Relaxed point defects in Ga2AsSb (P-4m2)

Each is one defect in a periodic cell, named by the atoms that it adds and removes. Nearby atoms may have rearranged, and its site needn't be the most stable one. Unless it was free, the lattice is the bulk crystal's, which may come from another functional.

One As vacancy (As11Ga24Sb12, charge -3, atomic moments summing to 1.2 μB), loosely relaxed in r2SCAN+rVV10:
47
Lattice="-4.157 -8.314 -5.8795 4.157 -8.314 5.8795 -8.314 4.157 5.8795" pbc="T T T"
Sb -2.194 -10.381 -3.07
Sb -2.199 -6.256 -3.07
Sb -6.127 -6.255 -3.045
Ga -2.072 -4.168 -1.457
Ga -2.085 -12.464 -1.443
Ga -6.256 -8.311 -1.428
Ga -2.082 -8.318 -1.45
Ga -6.23 -4.203 -1.392
As -8.343 -4.162 -0.059
As -8.31 -8.304 0.006
As -4.162 -8.327 -0.025
As -0.017 -8.325 -0.025
As -4.137 -4.149 -0.024
Ga -0.005 -14.901 0.886
Ga -0.035 -1.755 0.923
Ga -4.139 -6.234 1.329
Ga -4.192 -10.404 1.386
Ga 0.054 -10.408 1.378
Ga -8.325 -6.192 1.358
Ga 0.058 -6.237 1.378
Ga -8.325 -2.127 1.364
Ga -4.141 -2.055 1.375
Sb -2.068 -10.393 2.938
Sb -6.22 -6.233 2.927
Sb -2.062 -6.248 2.94
Sb -6.23 -2.074 2.946
Sb -1.977 -2.072 2.857
Sb -6.241 -10.51 3.041
Sb 2.084 -10.246 3.046
Sb 2.096 -6.372 3.043
Ga -6.239 -8.331 4.483
Ga -6.222 -4.155 4.526
Ga -2.073 -4.13 4.493
Ga -6.247 0.031 4.494
Ga -2.071 -8.321 4.558
Ga -6.721 -12.444 5.049
Ga 2.56 -8.309 5.098
As -8.323 -8.337 5.838
As -8.329 0.009 5.849
As -4.177 -8.311 5.914
As 0.023 -8.295 5.89
As 0.004 -4.166 5.882
As -4.145 -4.146 5.912
Ga -4.15 -6.24 7.323
Ga -0.038 -6.249 7.315
Ga -4.153 -2.052 7.305
Sb -2.096 -6.088 8.962

One As vacancy (As11Ga24Sb12, charge +1), loosely relaxed in r2SCAN+rVV10:
47
Lattice="-4.157 -8.314 -5.8795 4.157 -8.314 5.8795 -8.314 4.157 5.8795" pbc="T T T"
Sb -2.305 -10.373 -3.169
Sb -6.322 -6.27 -2.905
Ga -2.179 -12.458 -1.483
Ga -6.241 -8.392 -1.359
Ga -2.115 -8.402 -1.428
Ga -6.167 -4.158 -1.352
Ga -2.065 -4.218 -1.38
As -4.161 -8.332 -0.009
As -0.025 -8.281 -0.034
As -4.119 -4.176 0.024
As -0.011 -4.148 0.023
As -8.207 -4.164 0.083
Ga -0.283 -1.791 0.95
Ga -4.153 -10.398 1.354
Ga 0.002 -10.304 1.39
Ga -8.367 -6.281 1.403
Ga -4.172 -6.255 1.355
Ga -4.21 -2.096 1.413
Ga -8.314 -2.025 1.358
Ga 0.033 -6.261 1.451
Ga -0.087 -14.068 1.559
Sb -6.251 -10.352 2.945
Sb -2.084 -10.405 2.948
Sb -6.256 -6.238 2.945
Sb -10.417 -2.127 2.883
Sb -2.076 -2.1 2.897
Sb 2.077 -10.402 2.996
Sb -2.095 -6.257 2.954
Sb -6.277 -2.089 2.977
Sb 2.133 -6.418 3.126
Ga -5.738 -12.494 4.24
Ga -6.184 -8.288 4.53
Ga -2.039 -8.33 4.509
Ga -6.238 -4.169 4.524
Ga -2.075 -4.169 4.502
Ga -6.246 -0.03 4.555
Ga 2.393 -8.567 4.922
As -8.356 -8.175 5.76
As 0.056 -8.375 5.887
As -4.118 -8.278 5.889
As -0.015 -4.164 5.881
As -4.155 -4.134 5.882
As -4.159 -0.022 5.898
Ga -0.013 -6.277 7.184
Ga -4.205 -6.201 7.249
Ga -4.22 -2.088 7.277
Sb -2.095 -6.306 8.803

One As vacancy (As11Ga24Sb12, charge -1), loosely relaxed in r2SCAN+rVV10:
47
Lattice="-4.157 -8.314 -5.8795 4.157 -8.314 5.8795 -8.314 4.157 5.8795" pbc="T T T"
Sb -2.299 -6.259 -3.173
Sb -6.244 -6.209 -2.959
Ga -2.124 -4.147 -1.502
Ga -2.077 -12.386 -1.398
Ga -6.243 -8.333 -1.436
Ga -2.104 -8.264 -1.438
Ga -6.232 -4.136 -1.372
As -4.155 -12.449 0.004
As -0.015 -12.442 0.01
As -4.186 -8.357 0.004
As -8.301 -4.22 0.021
As -4.144 -4.157 -0.03
Ga -0.351 -14.792 0.918
Ga 0.297 -1.854 0.923
Ga -4.146 -6.248 1.325
Ga 0.012 -6.199 1.339
Ga -4.103 -2.063 1.342
Ga -8.221 -6.275 1.387
Ga -8.342 -2.142 1.388
Ga -4.242 -10.441 1.457
Ga 0.032 -10.312 1.456
Sb -1.863 -1.99 2.705
Sb -10.367 -6.2 2.869
Sb -2.075 -6.2 2.917
Sb -6.2 -2.187 2.914
Sb -2.101 -10.34 2.975
Sb -6.168 -6.34 2.98
Sb 2.054 -6.201 2.969
Sb 2.128 -10.154 3.124
Sb -6.314 -10.641 3.191
Ga -2.013 -4.061 4.416
Ga -2.111 -8.248 4.541
Ga -6.195 -4.228 4.533
Ga -6.204 -0.114 4.466
Ga -6.234 -8.417 4.557
Ga -6.519 -12.794 4.991
Ga 2.283 -7.982 4.953
As -8.323 -4.134 5.835
As -8.327 -0.005 5.755
As -0.038 -8.26 5.914
As -4.095 -4.137 5.881
As -4.124 -0.054 5.886
As -4.173 -8.317 5.95
Ga -4.161 -6.216 7.307
Ga -0.054 -6.201 7.289
Ga -4.129 -2.09 7.321
Sb -2.082 -6.267 8.899

One As vacancy (As11Ga24Sb12, charge -2, atomic moments summing to 0.6 μB), loosely relaxed in r2SCAN+rVV10:
47
Lattice="-4.157 -8.314 -5.8795 4.157 -8.314 5.8795 -8.314 4.157 5.8795" pbc="T T T"
Sb -6.108 -6.273 -3.085
Sb -2.198 -6.264 -3.1
Ga -2.103 -8.336 -1.474
Ga -2.079 -4.186 -1.468
Ga -2.104 -12.453 -1.448
Ga -6.25 -8.319 -1.442
Ga -6.19 -4.211 -1.427
As -8.294 -8.315 0.011
As -4.17 -8.34 -0.031
As -0.033 -8.337 -0.048
As -8.275 -4.164 -0.033
As -4.128 -4.16 -0.028
Ga 0.016 -14.858 0.809
Ga -0.058 -1.806 0.87
Ga -4.138 -6.243 1.317
Ga -4.2 -10.41 1.397
Ga 0.038 -10.397 1.382
Ga 0.046 -6.263 1.384
Ga -8.296 -6.207 1.364
Ga -8.296 -2.116 1.378
Ga -4.152 -2.076 1.38
Sb -10.51 -6.232 2.761
Sb -1.972 -2.073 2.831
Sb -2.076 -10.385 2.942
Sb -6.204 -6.224 2.932
Sb -2.073 -6.245 2.936
Sb 2.077 -10.26 3.049
Sb -6.219 -2.082 2.965
Sb -6.242 -10.493 3.074
Sb 2.089 -6.371 3.064
Ga -6.213 -8.304 4.493
Ga -6.217 -4.159 4.542
Ga -2.07 -4.128 4.485
Ga -6.228 0.019 4.504
Ga -2.092 -8.31 4.551
Ga -6.595 -12.411 5.1
Ga 2.401 -8.334 5.121
As -8.324 -8.307 5.802
As -8.332 -0.023 5.822
As -4.169 -8.293 5.939
As -0.005 -4.156 5.884
As -4.135 -4.133 5.921
As -0.048 -8.278 5.95
Ga -4.144 -6.216 7.34
Ga -0.053 -6.206 7.346
Ga -4.151 -2.053 7.326
Sb -2.114 -6.074 9.017

One As vacancy (As11Ga24Sb12, charge -4, atomic moments summing to 0.6 μB), loosely relaxed in r2SCAN+rVV10:
47
Lattice="-4.157 -8.314 -5.8795 4.157 -8.314 5.8795 -8.314 4.157 5.8795" pbc="T T T"
Sb -2.187 -10.362 -3.022
Sb -6.122 -6.233 -3.005
Sb -2.195 -6.23 -3.002
Ga -2.057 -12.472 -1.421
Ga -6.27 -8.292 -1.41
Ga -2.054 -8.291 -1.417
Ga -6.277 -4.201 -1.357
Ga -2.041 -4.142 -1.43
As -8.422 -4.148 -0.075
As -0.017 -12.551 0.02
As -4.161 -8.324 -0.014
As -4.145 -4.14 -0.02
As 0.007 -4.074 0.016
Ga 0.002 -15.053 0.975
Ga -0.012 -1.629 0.988
Ga -8.354 -6.174 1.35
Ga -4.146 -6.227 1.34
Ga -4.187 -10.41 1.384
Ga 0.058 -10.427 1.35
Ga 0.077 -6.191 1.38
Ga -8.367 -2.127 1.366
Ga -4.137 -2.046 1.371
Sb -2.06 -10.409 2.933
Sb -2.056 -6.253 2.943
Sb -6.242 -6.241 2.927
Sb -6.247 -2.063 2.926
Sb -1.987 -2.054 2.879
Sb -6.254 -10.511 3.017
Sb 2.072 -10.254 3.018
Sb 2.113 -6.372 3.043
Ga -6.283 -8.348 4.491
Ga -6.225 -4.144 4.508
Ga -2.07 -4.13 4.494
Ga -6.271 0.062 4.468
Ga -2.048 -8.341 4.563
Ga -6.835 -12.484 4.943
Ga 2.712 -8.344 5.014
As 0.098 -8.324 5.834
As -4.186 -8.333 5.883
As -4.149 -4.156 5.898
As 0.014 -4.183 5.882
As -8.311 -4.148 5.878
As -4.181 0.024 5.877
Ga -4.17 -6.27 7.297
Ga -0.001 -6.299 7.286
Ga -4.159 -2.046 7.282
Sb -2.074 -6.099 8.873

One Sb vacancy (As12Ga24Sb11, charge -3), relaxed in r2SCAN+rVV10:
47
Lattice="-4.157 -8.314 -5.8795 4.157 -8.314 5.8795 -8.314 4.157 5.8795" pbc="T T T"
As -4.118 -8.191 -5.749
Sb -6.052 -6.227 -3.009
Sb -2.13 -10.167 -2.916
Ga -1.809 -7.589 -1.704
Ga -2.353 -4.844 -1.681
Ga -2.01 -12.343 -1.356
Ga -6.206 -8.284 -1.399
Ga -6.307 -4.204 -1.363
As -4.039 -8.222 -0.15
As -0.108 -4.201 -0.116
As -4.126 -12.433 -0.015
As -8.373 -4.206 0.018
As -4.206 -4.169 -0.034
As 0.037 -12.421 0.064
Ga -4.108 -10.293 1.293
Ga -8.394 -6.295 1.341
Ga -4.221 -6.237 1.331
Ga -0.019 -2.094 1.281
Ga 0.085 -10.308 1.359
Ga 0.052 -6.19 1.362
Ga -4.259 -2.087 1.355
Ga -8.988 -2.347 1.703
Ga 0.663 -14.288 1.758
Sb -6.44 -2.099 2.848
Sb -6.187 -10.377 2.941
Sb -2.05 -10.399 2.931
Sb -2.098 -6.267 2.925
Sb -6.28 -6.229 2.939
Sb -2.125 -2.084 2.91
Sb 2.117 -10.593 3.031
Sb 2.111 -6.214 2.987
Ga -6.276 -12.504 4.518
Ga -6.227 -8.279 4.542
Ga -2.062 -4.172 4.489
Ga -6.191 -4.11 4.495
Ga -6.278 -0.066 4.481
Ga 2.142 -8.373 4.576
Ga -2.154 -8.347 4.555
As -4.16 -0.06 5.844
As -0.01 -8.305 5.876
As -4.123 -4.21 5.892
As -8.259 -4.082 5.861
As -4.225 -8.47 6.003
Ga -4.165 -6.329 7.241
Ga 0.092 -6.212 7.253
Ga -4.131 -2.115 7.252
Sb -2.04 -6.259 8.796

One Sb vacancy (As12Ga24Sb11, charge +1), relaxed in r2SCAN+rVV10:
47
Lattice="-4.157 -8.314 -5.8795 4.157 -8.314 5.8795 -8.314 4.157 5.8795" pbc="T T T"
Sb -2.12 -10.052 -2.878
Sb -6.164 -6.254 -2.885
Ga -2.106 -12.32 -1.41
Ga -2.088 -7.665 -1.375
Ga -2.066 -4.784 -1.378
Ga -6.166 -4.136 -1.363
Ga -6.248 -8.332 -1.294
As -4.153 -12.445 -0.011
As -8.35 -8.297 0.042
As -0.036 -8.265 0.034
As -4.144 -8.241 0.009
As -8.315 -4.205 -0.045
As -4.127 -4.21 0.021
As -0.009 -4.185 0.019
Ga -0.282 -14.572 1.068
Ga -8.031 -2.084 1.115
Ga -4.1 -10.358 1.328
Ga 0.038 -10.38 1.387
Ga -8.377 -6.224 1.417
Ga -4.223 -6.231 1.433
Ga 0.052 -6.223 1.421
Ga -4.162 -2.103 1.357
Ga -0.023 -2.097 1.407
Sb -6.208 -10.377 2.878
Sb -2.051 -10.391 2.94
Sb -2.087 -6.22 2.947
Sb 2.092 -10.723 2.985
Sb -6.288 -6.214 2.985
Sb 2.1 -6.231 3.009
Sb -6.263 -2.091 3.003
Sb -2.115 -2.078 2.989
Ga -6.206 -12.458 4.42
Ga 2.064 -8.463 4.466
Ga -6.24 -8.334 4.461
Ga -2.043 -8.305 4.484
Ga -2.116 -4.172 4.54
Ga -6.258 0.029 4.537
Ga -6.281 -4.17 4.582
As -8.31 -8.262 5.83
As -4.166 -8.281 5.839
As -8.288 4.073 5.804
As 0.02 -8.34 5.878
As -4.188 -4.168 5.922
Ga 0.082 -6.23 7.2
Ga -4.166 -6.245 7.283
Ga -4.183 -2.079 7.255
Sb -2.018 -6.253 8.787

One Sb vacancy (As12Ga24Sb11, charge -1), relaxed in r2SCAN+rVV10:
47
Lattice="-4.157 -8.314 -5.8795 4.157 -8.314 5.8795 -8.314 4.157 5.8795" pbc="T T T"
Sb -5.845 -6.244 -3.024
Sb -2.127 -10.084 -2.845
Ga -2.02 -12.341 -1.351
Ga -6.24 -8.262 -1.381
Ga -6.213 -4.205 -1.393
Ga -2.088 -7.662 -1.318
Ga -2.057 -4.777 -1.312
As -8.365 -4.173 -0.073
As -4.113 -12.453 -0.009
As -4.174 -8.257 0.013
As -12.398 -4.194 0.001
As -4.165 -4.179 0.013
As -0.009 -8.277 0.059
As 0.015 -4.184 0.057
Ga 0.706 -14.568 1.32
Ga -8.448 -6.207 1.327
Ga -8.998 -2.1 1.285
Ga -4.1 -10.366 1.353
Ga 0.097 -10.405 1.399
Ga -4.239 -6.214 1.408
Ga -4.354 -2.098 1.392
Ga -0.054 -2.078 1.411
Ga 0.072 -6.233 1.452
Sb -6.64 -2.086 2.844
Sb -6.217 -10.378 2.905
Sb -2.023 -10.401 2.949
Sb -6.342 -6.179 2.91
Sb -2.102 -6.239 2.954
Sb -2.207 -2.073 2.966
Ga -6.24 -12.543 4.4
Ga -6.236 -8.25 4.437
Ga -6.3 -0.03 4.45
Ga 2.125 -8.443 4.539
Ga -2.068 -8.325 4.527
Ga -2.095 -4.162 4.533
Ga -6.314 -4.098 4.495
As -4.213 0.017 5.834
As -8.233 -8.3 5.887
As -4.201 -8.33 5.85
As 0.03 -8.34 5.894
As -4.205 -4.153 5.867
Ga -4.148 -6.265 7.211
Ga 0.235 -6.235 7.227
Ga -4.156 -2.061 7.216
Sb -1.959 -6.28 8.706
Sb -6.15 -6.534 8.907
Sb -6.17 -2.08 8.903

One Sb vacancy (As12Ga24Sb11, charge -2, atomic moments summing to 0.6 μB), relaxed in r2SCAN+rVV10:
47
Lattice="-4.157 -8.314 -5.8795 4.157 -8.314 5.8795 -8.314 4.157 5.8795" pbc="T T T"
Sb -5.953 -6.242 -3.021
Sb -2.123 -10.089 -2.876
Ga -2.015 -12.335 -1.354
Ga -6.24 -8.268 -1.386
Ga -2.044 -7.625 -1.438
Ga -2.106 -4.799 -1.404
Ga -6.248 -4.212 -1.385
As -4.118 -12.451 -0.01
As 0.003 -8.261 0.015
As -4.138 -8.243 -0.036
As -8.356 -4.16 -0.033
As -4.172 -4.185 -0.01
As -0.009 -4.186 0.001
As -12.425 -4.134 0.027
Ga -4.108 -10.348 1.337
Ga -8.417 -6.215 1.329
Ga 0.073 -10.385 1.357
Ga -4.228 -6.219 1.389
Ga 0.063 -6.222 1.412
Ga -4.288 -2.097 1.374
Ga -0.032 -2.069 1.356
Ga 0.683 -14.526 1.518
Ga -8.983 -2.147 1.467
Sb -6.526 -2.084 2.835
Sb -6.212 -10.377 2.918
Sb -2.033 -10.405 2.937
Sb -6.316 -6.197 2.929
Sb -2.093 -6.244 2.941
Sb -2.157 -2.079 2.947
Sb 2.124 -6.233 3.004
Ga -6.245 -12.525 4.451
Ga 2.124 -8.437 4.536
Ga -6.239 -8.265 4.484
Ga -2.104 -8.334 4.526
Ga -2.08 -4.163 4.521
Ga -6.268 -4.091 4.488
Ga -6.275 -0.044 4.458
As -4.202 -8.375 5.898
As -8.261 -8.318 5.912
As 0.012 -8.332 5.873
As -4.176 -4.169 5.875
As -4.194 -0.002 5.85
Ga -4.156 -6.287 7.213
Ga 0.166 -6.237 7.241
Ga -4.152 -2.079 7.231
Sb -2.004 -6.268 8.743
Sb -6.185 -6.52 8.881

One Sb vacancy (As12Ga24Sb11, charge -4, atomic moments summing to 0.6 μB), relaxed in r2SCAN+rVV10:
47
Lattice="-4.157 -8.314 -5.8795 4.157 -8.314 5.8795 -8.314 4.157 5.8795" pbc="T T T"
As -4.131 -8.231 -5.748
Ga -3.475 -6.135 -4.035
Sb -6.089 -6.215 -2.999
Sb -2.12 -10.239 -2.902
Ga -1.942 -7.614 -1.82
Ga -2.231 -4.843 -1.779
Ga -6.22 -8.275 -1.397
Ga -1.998 -12.392 -1.339
Ga -6.319 -4.192 -1.343
As -4.071 -8.254 -0.133
As -4.163 -4.172 -0.087
As -0.086 -4.214 -0.123
As -4.131 -12.449 -0.004
As 0.037 -12.497 0.11
As -8.37 -4.138 0.077
Ga -4.135 -10.304 1.313
Ga 0.064 -10.327 1.323
Ga -4.216 -6.228 1.302
Ga 0.048 -6.222 1.323
Ga -4.231 -2.114 1.337
Ga 0.017 -2.132 1.278
Ga -8.382 -6.259 1.354
Ga -8.983 -2.213 1.796
Sb -6.388 -2.091 2.845
Sb -2.059 -10.392 2.932
Sb -6.261 -6.227 2.943
Sb -2.092 -6.245 2.902
Sb -2.098 -2.069 2.895
Sb 2.089 -10.549 3.003
Sb -6.198 -10.375 2.975
Sb 2.096 -6.234 2.976
Ga -2.154 -8.318 4.538
Ga -2.055 -4.15 4.478
Ga -6.21 -4.101 4.5
Ga -6.255 -0.067 4.489
Ga -6.263 -12.499 4.559
Ga 2.143 -8.381 4.561
Ga -6.231 -8.269 4.574
As -8.323 -4.104 5.805
As -0.011 -8.313 5.867
As -4.121 -4.169 5.884
As -4.153 -0.03 5.859
As -4.196 -8.407 6.001
Ga -4.177 -6.272 7.243
Ga 0.067 -6.231 7.268
Ga -4.127 -2.087 7.264
Sb -2.058 -6.247 8.818

One Ga vacancy (As12Ga23Sb12, charge -3), relaxed in r2SCAN+rVV10:
47
Lattice="-4.157 -8.314 -5.8795 4.157 -8.314 5.8795 -8.314 4.157 5.8795" pbc="T T T"
As -4.163 -8.21 -5.691
Sb -2.442 -6.241 -3.179
Sb -5.901 -6.244 -3.126
Sb -2.113 -10.399 -2.931
Ga -2.079 -8.196 -1.478
Ga -2.079 -4.283 -1.485
Ga -6.251 -8.212 -1.448
Ga -6.273 -4.277 -1.442
Ga -1.976 -12.429 -1.291
As -4.134 -12.482 0.028
As -8.308 -8.31 -0.011
As -4.159 -8.316 -0.03
As -8.335 -4.15 -0.015
As -4.161 -4.165 -0.046
As 0.011 -12.565 0.178
Ga 0.015 -10.392 1.291
Ga -4.157 -6.235 1.336
Ga -4.157 -2.094 1.342
Ga -0.012 -2.078 1.287
Ga -4.15 -10.38 1.378
Ga -8.349 -6.218 1.361
Ga 0.04 -6.234 1.378
Ga -8.452 -2.091 1.434
Sb -2.051 -10.404 2.95
Sb 2.074 -10.388 2.949
Sb -6.24 -6.241 2.933
Sb -2.073 -6.243 2.943
Sb -6.264 -2.079 2.908
Sb -2.075 -2.077 2.945
Sb -6.233 -10.393 2.984
Sb 2.096 -6.232 3.006
Ga -2.08 -8.328 4.532
Ga -2.059 -4.153 4.525
Ga -6.229 -4.145 4.499
Ga -6.238 -0.007 4.498
Ga -6.345 -12.495 4.585
Ga 2.181 -8.351 4.584
Ga -6.334 -8.288 4.571
As -8.332 -0.038 5.848
As -4.177 -8.33 5.882
As 0.018 -8.304 5.89
As -4.148 -4.158 5.894
As -8.321 -4.122 5.852
Ga -4.15 -6.259 7.258
Ga 0.126 -6.244 7.342
Ga -4.153 -2.067 7.268
Sb -2.046 -6.223 8.824

One Ga vacancy (As12Ga23Sb12, charge -2, atomic moments summing to 0.5 μB), loosely relaxed in r2SCAN+rVV10:
47
Lattice="-4.157 -8.314 -5.8795 4.157 -8.314 5.8795 -8.314 4.157 5.8795" pbc="T T T"
As -4.144 -8.243 -5.715
Sb -2.51 -6.245 -3.104
Sb -5.859 -6.24 -3.019
Sb -2.132 -10.412 -2.949
Ga -2.118 -4.233 -1.452
Ga -6.224 -8.263 -1.403
Ga -2.128 -8.254 -1.444
Ga -6.229 -4.213 -1.397
Ga -1.959 -12.434 -1.309
As -4.107 -12.468 0.014
As -4.161 -8.339 0.019
As -0.028 -8.273 -0.038
As -8.345 -4.161 -0.034
As -4.159 -4.148 0.01
As 0.029 -12.547 0.161
Ga 0.032 -10.382 1.277
Ga -0.04 -2.099 1.275
Ga -4.136 -10.401 1.412
Ga -8.361 -6.217 1.352
Ga -4.16 -6.24 1.359
Ga 0.032 -6.236 1.377
Ga -8.514 -2.086 1.362
Ga -4.202 -2.074 1.376
Sb -6.258 -6.235 2.924
Sb -2.071 -6.241 2.95
Sb -6.344 -2.081 2.912
Sb -6.236 -10.396 2.982
Sb -2.018 -10.389 2.954
Sb 2.107 -6.23 2.984
Sb -2.096 -2.087 2.951
Ga -6.329 -8.28 4.547
Ga -2.067 -8.321 4.536
Ga -6.249 -4.151 4.497
Ga -2.061 -4.159 4.53
Ga -6.253 0 4.483
Ga -6.337 -12.509 4.553
Ga 2.2 -8.348 4.562
As -8.344 -0.047 5.833
As -4.18 -8.314 5.87
As 0.048 -8.315 5.884
As -4.154 -4.154 5.884
As -4.165 0.012 5.853
Ga -4.114 -6.249 7.247
Ga 0.19 -6.238 7.267
Ga -4.14 -2.061 7.251
Sb -6.211 -6.226 8.81
Sb -1.974 -6.227 8.796

One interstitial As atom (As13Ga24Sb12, charge +1), relaxed in r2SCAN+rVV10:
49
Lattice="-4.157 -8.314 -5.8795 4.157 -8.314 5.8795 -8.314 4.157 5.8795" pbc="T T T"
Sb -2.108 -6.211 -2.924
Sb -6.33 -6.202 -2.815
Ga -2.101 -12.397 -1.413
Ga -2.086 -8.288 -1.36
Ga -1.963 -4.131 -1.379
Ga -6.163 -8.336 -1.337
Ga -5.94 -4.125 -1.324
As -0.083 -12.339 0.021
As -8.252 -8.303 -0.006
As -4.126 -8.366 0.069
As -7.862 -4.168 0.15
As -3.95 -4.184 0.056
As -0.536 0.035 0.184
Ga -0.042 -10.273 1.341
Ga 0.015 -6.181 1.346
Ga 0.014 -2.097 1.321
Ga -4.066 -10.51 1.379
Ga -8.21 -6.282 1.413
Ga -4.105 -6.265 1.401
Ga -8.325 -2.06 1.403
Ga -4.121 -2.095 1.389
Ga -0.142 -14.354 1.502
Sb -6.287 -10.299 2.844
Sb 2.027 -10.365 2.936
Sb -10.369 -6.164 2.882
Sb -6.211 -2.047 2.943
Sb -2.044 -10.374 3.001
Sb -6.173 -6.205 2.996
Sb -2.039 -6.239 2.963
Sb -2.034 -2.072 2.95
Ga 1.811 -8.272 4.425
Ga -5.469 -12.729 4.452
Ga -2.19 -8.289 4.548
Ga -2.095 -4.153 4.501
Ga -6.253 -4.105 4.504
Ga -6.148 0.013 4.51
Ga -6.283 -8.272 4.556
As -6.99 -11.145 5.289
As -0.004 -4.197 5.848
As -4.175 -4.138 5.85
As -8.228 0.016 5.846
As -0.13 -8.351 5.891
As -4.22 -8.295 5.933
As -8.318 -4.077 5.868
Ga 0.007 -6.271 7.204
Ga -4.231 -6.165 7.247
Ga -4.22 -2.078 7.179
Sb -2.082 -6.268 8.757
Sb -6.242 -2.023 8.807

One interstitial As atom (As13Ga24Sb12, charge +3), loosely relaxed in r2SCAN+rVV10:
49
Lattice="-4.157 -8.314 -5.8795 4.157 -8.314 5.8795 -8.314 4.157 5.8795" pbc="T T T"
As -4.126 -8.33 -3.18
Sb -6.205 -6.214 -2.961
Ga -2.124 -12.484 -1.361
Ga -2.131 -4.183 -1.389
Ga -6.172 -4.096 -1.382
Ga -6.365 -8.271 -1.251
Ga -1.922 -8.329 -1.246
As -4.141 -12.468 0.019
As -4.143 -8.302 -0.022
As -8.247 -4.157 -0.032
As -4.143 -4.142 -0.001
As -0.013 -0.021 0.027
Ga 0.018 -14.292 1.208
Ga -0.056 -2.364 1.216
Ga -8.29 -6.183 1.345
Ga -4.156 -6.207 1.342
Ga -8.229 -2.082 1.293
Ga -4.19 -2.041 1.305
Ga -4.141 -10.399 1.359
Ga 0.066 -10.37 1.406
Ga 0.027 -6.298 1.411
Sb -2.053 -10.362 2.908
Sb -10.415 -6.236 2.903
Sb -6.225 -6.234 2.922
Sb -2.088 -6.212 2.921
Sb -10.338 -2.128 2.889
Sb -6.208 -2.096 2.946
Sb -2.116 -2.045 2.949
Sb -6.211 -10.398 2.951
Ga -6.163 -12.467 4.531
Ga -6.162 -8.306 4.461
Ga -2.112 -8.291 4.478
Ga 1.998 -8.33 4.533
Ga -6.149 -4.174 4.499
Ga -2.033 -4.169 4.531
Ga -6.202 -0.011 4.477
As -8.276 -8.136 5.744
As -8.318 -0.206 5.759
As -4.146 -8.296 5.882
As -0.057 -8.296 5.863
As -8.174 -4.175 5.928
As -4.105 -4.154 5.881
As -4.24 -0.002 5.976
Ga -4.094 -6.225 7.237
Ga -0.005 -6.245 7.218
Ga -4.129 -2.116 7.271
Sb -6.156 -6.249 8.841
Sb -2.044 -6.227 8.849
Sb -6.189 -2.093 8.851

One interstitial As atom (As13Ga24Sb12, charge -1), loosely relaxed in r2SCAN+rVV10:
49
Lattice="-4.157 -8.314 -5.8795 4.157 -8.314 5.8795 -8.314 4.157 5.8795" pbc="T T T"
Sb -2.128 -10.439 -2.989
Sb -6.178 -6.299 -3.03
Ga -2.156 -12.499 -1.378
Ga -6.226 -8.364 -1.397
Ga -2.114 -8.355 -1.41
Ga -6.152 -4.242 -1.411
Ga -2.051 -4.233 -1.355
As -0.097 -12.227 -0.017
As -8.282 -8.353 0.041
As -4.149 -8.292 -0.035
As -0.052 -8.266 0
As -4.114 -4.173 -0.002
As -8.113 -4.189 0.072
As -1.076 -0.362 0.704
Ga 0.119 -14.248 1.317
Ga -4.098 -10.374 1.279
Ga -0.044 -10.259 1.37
Ga -8.293 -6.28 1.399
Ga 0.049 -6.288 1.442
Ga -4.141 -6.231 1.359
Ga -0.084 -2.395 1.389
Ga -8.282 -2.093 1.401
Ga -4.176 -2.106 1.393
Sb -6.104 -10.362 2.878
Sb -10.372 -2.114 2.939
Sb 2.009 -10.471 2.953
Sb -2.103 -10.419 2.964
Sb -2.095 -6.29 2.969
Sb -6.213 -6.245 2.963
Sb -2.133 -2.23 3.048
Sb -6.221 -2.105 2.992
Sb 2.099 -6.365 3.073
Ga -5.913 -12.401 4.535
Ga -2.337 -8.354 4.529
Ga -6.337 -8.32 4.524
Ga -6.184 -0.025 4.545
Ga 1.708 -8.51 4.598
Ga -2.197 -4.264 4.604
Ga -6.275 -4.183 4.556
As -7.988 -11.451 5.212
As -0.341 -8.351 5.926
As -0.068 -4.187 5.888
As -8.283 -0.177 5.865
As -4.311 -8.32 5.956
As -4.234 -4.204 5.976
Ga -0.053 -6.266 7.274
Ga -4.189 -6.244 7.348
Ga -4.138 -2.122 7.33
Sb -2.082 -6.21 8.925

One interstitial As atom (As13Ga24Sb12, charge -3), loosely relaxed in r2SCAN+rVV10:
49
Lattice="-4.157 -8.314 -5.8795 4.157 -8.314 5.8795 -8.314 4.157 5.8795" pbc="T T T"
As -6.135 -7.944 -3.27
Sb -2.172 -10.417 -2.864
Ga -2.061 -4.212 -1.42
Ga -2.065 -12.483 -1.293
Ga -2.083 -8.314 -1.33
Ga -6.221 -7.565 -0.933
Ga -6.267 -5.143 -0.907
As -4.136 -4.253 -0.068
As -8.338 -8.33 0.115
As -4.107 -8.305 0.087
As -8.323 -4.195 0.075
Ga -4.162 -2.176 1.194
Ga -4.023 -10.401 1.34
Ga 0.016 -10.42 1.284
Ga 0.023 -2.205 1.254
Ga 0.05 -6.269 1.365
Ga -4.011 -6.226 1.411
Ga -8.3 -2.077 1.355
Ga -0.156 -14.78 1.512
Ga -8.402 -6.246 1.486
Sb -2.037 -13.132 2.445
Sb -2.097 -2.222 2.761
Sb -6.121 -10.406 2.932
Sb -6.173 -6.221 2.905
Sb -10.403 -2.138 2.906
Sb -6.171 -2.105 2.881
Sb -1.982 -10.305 2.976
Sb -1.987 -6.108 3.02
Ga -6.161 -12.515 4.476
Ga 2.121 -8.392 4.472
Ga -6.192 -8.292 4.47
Ga -2.011 -8.229 4.467
Ga -6.196 -4.157 4.497
Ga -6.149 -0.053 4.488
Ga -2.019 -4.036 4.58
As -8.211 -8.395 5.844
As 0.045 -8.367 5.819
As -4.097 -8.325 5.84
As -8.25 -0.102 5.79
As -8.245 4.055 5.793
As -8.269 -4.167 5.855
As -4.126 -4.16 5.898
As -0.013 -4.206 5.927
Ga -4.061 -6.275 7.236
Ga -4.104 -2.107 7.303
Ga 0.267 -6.443 7.403
Sb -6.189 -6.283 8.759
Sb -1.95 -6.292 8.801
Sb -6.193 -2.096 8.859
